Relaxed point defects in Cu2MgSiSe3S (Cm)

Each is one defect in a periodic cell, named by the atoms that it adds and removes. Nearby atoms may have rearranged, and its site needn't be the most stable one. Unless it was free, the lattice is the bulk crystal's, which may come from another functional.

Sb in place of one Se atom (Cu12Mg6S6SbSe17Si6, atomic moments summing to 0.6 μB), loosely relaxed in HSE06:
48
Lattice="3.9057 -7.9372 -5.3565 4.0168 -7.9372 5.3457 -7.9224 -7.9372 0.0108" pbc="T T T"
S -0.217 -11.935 -4.079
S 3.732 -7.993 -4.129
Mg -2.096 -15.906 -2.838
Si -1.947 -11.923 -2.799
Mg 1.89 -11.947 -2.802
Si 2.006 -7.991 -2.816
Se -1.969 -18.027 -1.375
Se 1.977 -17.71 -1.378
Se 1.979 -14.096 -1.417
Se -2.002 -13.751 -1.42
Se 5.949 -13.748 -1.417
Se -1.974 -10.12 -1.419
Se -5.898 -9.769 -1.414
Se 1.973 -9.814 -1.426
Se -1.93 -5.8 -1.427
Sb 1.999 -5.992 -1.294
Cu 3.984 -18.005 -0.057
Cu 3.939 -9.99 -0.051
Cu 0.008 -1.899 -0.089
Cu 0.004 -21.968 -0.03
Cu -0.011 -17.74 0.018
Cu -0.014 -13.997 -0.044
Cu 3.955 -13.827 -0.023
Cu -3.947 -10.018 -0.014
Cu 0.003 -9.842 -0.034
Cu -3.927 -5.87 -0.018
Cu -3.843 -13.744 0.152
Cu -0.117 -6.003 0.16
Se 0.27 -19.864 1.16
Se -3.684 -15.891 1.25
Se 4.182 -15.93 1.169
Se 0.203 -11.93 1.224
S 3.732 -11.909 1.181
Se -3.75 -7.952 1.235
S -0.144 -15.864 1.288
S -0.213 -7.989 1.28
Se 0.233 -3.91 1.271
S -4.109 -11.849 1.355
Mg 5.899 -11.789 2.357
Mg 2 -15.906 2.513
Si 2.068 -11.912 2.531
Mg 1.962 -7.928 2.465
Si -1.85 -15.881 2.595
Si -5.844 -11.906 2.621
Mg -1.98 -11.918 2.588
Si -1.919 -7.981 2.587
Se 2.047 -10.097 3.889
Se -1.893 -14.074 3.964

Sb in place of one Se atom (Cu12Mg6S6SbSe17Si6, charge -1), relaxed in HSE06:
48
Lattice="3.9057 -7.9372 -5.3565 4.0168 -7.9372 5.3457 -7.9224 -7.9372 0.0108" pbc="T T T"
S -0.203 -11.899 -4.076
S 3.728 -8.02 -4.13
Mg -2.137 -15.862 -2.797
Mg 1.902 -11.954 -2.785
Si -1.927 -11.907 -2.789
Si 2.024 -7.937 -2.762
Se -1.984 -18.019 -1.371
Se 1.967 -17.718 -1.375
Se 2 -14.105 -1.397
Se -1.905 -13.709 -1.401
Se 5.947 -13.742 -1.423
Se -1.985 -10.09 -1.423
Se -5.898 -9.794 -1.421
Se 1.965 -9.82 -1.427
Se -2.029 -5.752 -1.396
Sb 2 -6.031 -1.241
Cu 3.994 -17.978 -0.07
Cu 0.007 -1.927 -0.088
Cu -0.02 -21.974 0.004
Cu -0.022 -17.731 0.021
Cu 0.04 -13.989 0.01
Cu 3.973 -13.823 0.005
Cu -3.955 -10.014 0.002
Cu 3.922 -9.977 -0.028
Cu -0.008 -9.812 -0.034
Cu -3.994 -5.852 0.023
Cu -3.834 -13.707 0.079
Cu -0.106 -6.045 0.056
Se 0.285 -19.857 1.17
Se 4.2 -15.931 1.189
Se -3.657 -15.848 1.222
Se 0.191 -11.899 1.234
S 3.731 -11.902 1.209
S -0.126 -15.867 1.315
S -0.256 -7.96 1.275
Se -3.785 -7.946 1.266
Se 0.213 -3.941 1.279
S -4.104 -11.848 1.364
Mg 5.913 -11.886 2.418
Mg 1.956 -7.879 2.381
Mg 2.03 -15.848 2.543
Si 2.053 -11.895 2.548
Si -1.855 -15.895 2.602
Si -5.855 -11.895 2.609
Mg -1.994 -11.935 2.596
Si -1.932 -7.983 2.597
Se 2.05 -10.041 3.858
Se -1.926 -14.089 3.977

Sb in place of one Se atom (Cu12Mg6S6SbSe17Si6, charge +1), relaxed in HSE06:
48
Lattice="3.9057 -7.9372 -5.3565 4.0168 -7.9372 5.3457 -7.9224 -7.9372 0.0108" pbc="T T T"
S -0.237 -11.956 -4.059
S 3.707 -7.961 -4.115
Mg -2.08 -15.927 -2.877
Si -1.979 -11.917 -2.797
Mg 1.879 -11.922 -2.798
Si 1.978 -7.969 -2.822
Se -1.965 -18.009 -1.38
Se 1.976 -17.688 -1.362
Se 1.943 -14.072 -1.411
Se -2.114 -13.776 -1.426
Se 5.948 -13.732 -1.385
Se -1.965 -10.132 -1.399
Se 1.978 -9.777 -1.426
Se -5.897 -9.723 -1.379
Se -1.81 -5.831 -1.447
Sb 1.998 -5.933 -1.312
Cu -0.088 -13.999 -0.076
Cu 3.949 -9.976 -0.064
Cu -0.001 -1.87 -0.071
Cu 0.028 -21.956 -0.043
Cu 3.965 -18.029 -0.036
Cu -0.015 -17.737 0.022
Cu 3.925 -13.825 -0.035
Cu -3.936 -10.014 -0.005
Cu 0.012 -9.859 -0.018
Cu -3.846 -5.872 -0.047
Cu -3.864 -13.77 0.214
Cu -0.127 -5.987 0.255
Se 0.242 -19.852 1.162
Se 4.176 -15.927 1.156
Se 0.21 -11.949 1.231
S 3.738 -11.893 1.166
Se -3.729 -7.944 1.224
Se -3.712 -15.909 1.297
S -0.165 -15.851 1.286
S -0.184 -8.006 1.314
Se 0.254 -3.887 1.27
S -4.118 -11.843 1.358
Mg -2.041 -19.614 2.345
Mg 1.982 -15.948 2.492
Si 2.086 -11.91 2.521
Si -1.852 -15.849 2.611
Si -5.835 -11.901 2.644
Mg -1.973 -11.882 2.594
Si -1.921 -7.963 2.598
Mg 1.962 -7.946 2.558
Se 2.039 -10.137 3.93
Se -1.852 -14.037 3.975
